Relaxed surfaces of ZnIn2SnSb4 (I-42m)

Miller indices refer to the conventional cell with roughly a = 6.5 Å, c = 13.0 Å. A slab's termination, or an adsorbate's site, needn't be the most stable one. Unless it was free, the lattice is the bulk crystal's, which may come from another functional.

A (110) slab (6 In, 12 Sb, 3 Sn and 3 Zn atoms), relaxed in r2SCAN+rVV10 with the first 8 atoms held:
24
Lattice="7.8569 0 0 -2.6549 7.3948 0 0 0 25.7565" pbc="T T F"
Zn 0 0 11.691
Sb -0.028 2.642 11.691
Sn 2.601 3.697 11.691
Sb 2.706 6.528 11.691
Sb -1.393 6.507 13.836
In 3.928 0 13.951
In -1.327 3.697 13.951
Sb 3.863 2.81 14.066
Sb -0.076 2.901 6.879
Sb 2.446 6.486 6.879
Sn 7.497 0.253 7.697
Zn 2.186 3.989 7.709
Sb 3.868 2.806 9.336
In -1.291 3.641 9.35
In 1.339 7.38 9.35
Sb -1.33 6.462 9.578
Sn 7.837 0.014 16.208
Sb 0.17 2.841 16.202
Sb 2.586 6.275 16.202
Zn 2.748 3.594 16.363
In 3.602 0.329 17.932
In 6.11 3.893 17.932
Sb -1.541 6.611 18.671
Sb 3.657 2.954 18.775

A (102) slab (10 In, 20 Sb, 5 Sn and 5 Zn atoms), relaxed in r2SCAN+rVV10:
40
Lattice="6.3931 0 0 0 18.1293 0 0 0 23.6096" pbc="T T F"
Sb 1.587 13.494 6.889
Sb 1.568 4.462 6.999
Sb 1.444 9.152 7.005
Sb 1.4 0.033 7.094
Zn 2.777 11.317 7.723
In 2.842 6.864 7.785
In 2.821 15.817 7.77
Sn 2.914 2.184 7.904
In 0.22 13.595 9.349
Sb 4.843 11.373 9.351
In 0.139 4.528 9.494
Sn 0.124 9.102 9.493
Sb 5.034 15.962 9.494
Zn 0.225 18.086 9.515
Sb 5.059 2.119 9.668
Sb 4.872 6.8 9.68
In 3.302 11.376 11.698
Sb 1.787 4.629 11.801
Zn 3.294 6.81 11.805
Sb 1.787 8.991 11.809
Sb 1.625 13.636 11.842
Sn 3.385 15.875 11.805
Sb 1.625 18.114 11.767
In 3.302 2.244 11.911
Sb 4.872 6.821 13.929
Sb 5.059 11.502 13.941
Sn 0.124 4.518 14.116
In 0.139 9.093 14.115
Zn 0.225 13.664 14.095
Sb 5.034 15.788 14.116
In 0.22 0.025 14.26
Sb 4.843 2.247 14.258
Sn 2.914 11.436 15.706
In 2.842 6.757 15.824
In 2.821 15.932 15.839
Zn 2.777 2.303 15.886
Sb 1.4 13.587 16.516
Sb 1.444 4.468 16.604
Sb 1.568 9.158 16.61
Sb 1.587 0.126 16.72

A (211) slab (8 In, 16 Sb, 4 Sn and 4 Zn atoms), relaxed in r2SCAN+rVV10 with the first 12 atoms held:
32
Lattice="7.857 0 0 0.0539 11.978 0 0 0 25.2473" pbc="T T F"
In 6.583 5.995 10.659
Sb 3.917 6.86 10.887
Zn 5.256 1.718 11.356
Sb 2.76 2.521 11.684
In 3.982 9.419 12.054
Sb 1.316 10.198 12.496
Sn 2.655 5.142 12.752
Sb 7.883 6.119 13.15
In 1.327 0.865 13.449
Sb 6.518 1.73 13.678
Zn 0.054 8.566 14.147
Sb 5.415 9.369 14.474
Sb 2.389 4.392 7.321
Sb 1.105 11.889 7.877
Sn 4.518 2.795 7.974
In 3.759 0.024 8.402
Sb 7.735 7.599 8.607
Zn 2.173 6.427 8.975
In 1.323 2.463 9.183
Sb 6.565 3.354 9.765
Sn 0.215 10.084 9.889
Sb 5.472 11.182 10.449
In 6.661 4.237 14.973
Sb 3.88 5.093 15.315
Sn 5.396 0.038 15.564
In 3.4 7.875 15.761
Sb 2.778 0.975 15.911
Zn 2.094 3.464 16.403
Sb 0.884 8.393 16.733
In 1.001 11.148 16.961
Sb 7.644 3.584 17.551
Sb 6.757 0.839 17.957

A (101) slab (12 In, 24 Sb, 6 Sn and 6 Zn atoms), relaxed in r2SCAN+rVV10:
48
Lattice="6.3931 0 0 0 14.3546 0 0 0 31.5122" pbc="T T F"
Sb 1.218 5.123 7.489
Sb 4.561 12.168 7.654
Zn 6.369 13.807 8.28
In 2.946 3.65 8.913
Sb 4.611 7.737 8.934
In 5.975 10.165 9.073
Sb 1.843 0.885 9.221
Sn 0.102 5.847 9.932
Sn 3.266 12.921 10.082
Sb 4.848 3.714 10.929
Sb 1.609 10.768 10.9
In 3.332 8.547 11.334
In 0.086 1.443 11.413
Sb 1.737 6.392 12.194
Sb 4.98 13.551 12.24
Zn 3.231 4.337 12.926
Zn 0.073 11.477 12.937
Sb 4.908 9.434 13.521
Sb 1.709 2.288 13.578
In 3.26 0.051 14.31
In 0.054 7.205 14.292
Sb 1.59 12.223 14.949
Sb 4.756 5.049 14.96
Sn 3.24 10.063 15.728
Sn 0.043 2.927 15.784
Sb 4.787 0.767 16.563
Sb 1.559 7.941 16.552
In 3.251 5.785 17.22
In 0.063 12.939 17.202
Sb 4.906 10.702 17.934
Sb 1.712 3.556 17.991
Zn 3.27 1.513 18.575
Zn 0.035 8.653 18.586
Sb 4.933 6.598 19.318
Sb 1.784 13.794 19.272
In 3.282 11.546 20.099
In 0.135 4.443 20.178
Sb 4.805 2.222 20.612
Sb 1.652 9.276 20.583
Sn 0.07 0.069 21.43
Sn 3.299 7.143 21.58
Sb 5.04 12.105 22.291
In 2.779 2.825 22.439
Sb 1.414 5.252 22.578
In 6.143 9.34 22.599
Zn 3.172 13.537 23.232
Sb 1.364 0.822 23.858
Sb 4.415 7.867 24.023

A (112) slab (6 In, 12 Sb, 3 Sn and 3 Zn atoms), relaxed in r2SCAN+rVV10 with the first 8 atoms held:
24
Lattice="7.857 0 0 0 9.0412 0 0 0 22.7898" pbc="T T F"
Sb 2.629 4.521 10.867
Sb 6.595 2.145 11.035
Sb 6.595 6.896 11.035
Sb 2.496 0 11.055
Zn 0 0 11.922
In 3.928 2.26 11.922
Sn 0 4.521 11.922
In 3.928 6.781 11.922
Sb 1.489 2.327 7.043
Sb 1.489 6.714 7.043
Sb 5.238 0 7.064
In 6.749 2.161 8.112
Sb 5.153 4.521 8.134
In 6.749 6.881 8.112
Sn 2.643 0 8.203
Zn 2.49 4.521 8.173
Sb 7.618 0 14.618
Sb 4.094 2.189 14.812
Sb 7.722 4.521 14.842
Sb 4.094 6.852 14.812
Zn 5.111 4.521 15.143
In 1.362 2.191 15.162
In 1.362 6.851 15.162
Sn 5.278 0 16.337

A (103) slab (6 In, 12 Sb, 3 Sn and 3 Zn atoms), relaxed in r2SCAN+rVV10 with the first 10 atoms held:
24
Lattice="6.3931 0 0 -3.1966 11.5437 0 0 0 24.6701" pbc="T T F"
Sb 1.517 7.556 10.382
Sn 3.197 9.81 10.729
Sb 4.714 0.521 11.076
In 0 2.711 11.619
Sb 4.876 5.036 12.071
Zn 0 7.155 12.508
Sb -1.517 9.274 12.946
In 3.197 0.055 13.398
Sb 1.517 2.245 13.941
Sn 3.197 4.499 14.288
Sb 4.664 5.725 7.342
Sn 5.513 3.095 8.025
Sb -1.939 10.346 8.241
In -0.496 7.95 8.499
Sb 1.669 3.046 9.323
Zn 2.718 0.619 9.38
In 3.215 5.38 9.766
Sb 1.752 6.893 14.539
In 3.36 9.197 15.307
Zn -0.514 2.262 15.696
Sb 1.314 11.094 15.857
In -0.374 6.679 16.317
Sb 4.539 4.237 16.771
Sb -0.798 9.374 17.195

A (213) slab (10 In, 20 Sb, 5 Sn and 5 Zn atoms), relaxed in r2SCAN+rVV10 with the first 16 atoms held:
40
Lattice="7.857 0 0 2.601 14.0569 0 0 0 25.9283" pbc="T T F"
Sb 3.994 10.275 10.798
Sn 5.256 7.75 11.029
Sb 7.752 12.34 11.382
In 9.184 9.931 11.624
Sb 1.393 0.358 11.926
Zn 5.256 12.112 12.218
Sb 5.283 2.694 12.39
In 6.583 0.236 12.813
Sb 1.393 4.942 13.176
Sn 2.655 2.416 13.408
Sb 5.151 7.006 13.76
In 6.583 4.597 14.002
Sb 9.25 9.081 14.304
Zn 2.655 6.778 14.597
Sb 5.283 11.417 14.768
In 6.583 8.959 15.191
Sb 6.693 11.478 6.871
Sb 2.563 13.534 7.457
Sb 4.04 1.742 8.131
In 4.288 11.557 8.316
Zn 7.378 9.571 8.35
Sn 7.883 13.348 8.713
In 1.476 1.232 9.152
Sb 4.132 5.929 9.195
Sb 7.676 3.469 9.504
Zn 5.035 3.512 9.805
Sb 7.941 7.88 10.152
In 1.64 5.396 10.318
Sb 9.364 13.659 15.605
Sn 2.659 11.041 15.897
In 6.639 13.47 15.999
Sb 2.592 1.77 16.262
Zn 7.855 1.762 16.526
Sb 6.826 4.097 16.815
In 4.084 3.999 17.072
Sb 2.602 6.296 17.229
Sb 7.079 8.738 18.022
In 4.174 8.491 18.164
Sb 1.984 10.251 18.508
Sn 7.978 6.032 18.741

A (213) slab (10 In, 20 Sb, 5 Sn and 5 Zn atoms), relaxed in r2SCAN+rVV10 with the first 16 atoms held:
40
Lattice="7.857 0 0 2.601 14.0569 0 0 0 25.9283" pbc="T T F"
Sb 3.994 10.275 10.798
Sn 5.256 7.75 11.029
Sb 7.752 12.34 11.382
In 9.184 9.931 11.624
Sb 1.393 0.358 11.926
Zn 5.256 12.112 12.218
Sb 5.283 2.694 12.39
In 6.583 0.236 12.813
Sb 1.393 4.942 13.176
Sn 2.655 2.416 13.408
Sb 5.151 7.006 13.76
In 6.583 4.597 14.002
Sb 9.25 9.081 14.304
Zn 2.655 6.778 14.597
Sb 5.283 11.417 14.768
In 6.583 8.959 15.191
Sb 6.689 11.473 6.88
Sb 2.556 13.534 7.461
Sb 4.028 1.746 8.143
In 4.279 11.556 8.312
Zn 7.376 9.571 8.365
Sn 7.875 13.353 8.713
In 1.459 1.244 9.154
Sb 4.123 5.924 9.208
Sb 7.669 3.498 9.374
Zn 5.044 3.514 9.808
Sb 7.945 7.872 10.161
In 1.626 5.37 10.315
Sb 9.365 13.673 15.612
Sn 2.644 11.052 15.889
In 6.64 13.47 16.003
Sb 2.613 1.779 16.269
Zn 7.878 1.764 16.541
Sb 6.857 4.106 16.821
In 4.118 3.994 17.103
Sb 2.622 6.286 17.234
Sb 7.073 8.696 18.019
In 4.129 8.531 18.167
Sb 1.9 10.268 18.508
Sn 8.017 6.001 18.766
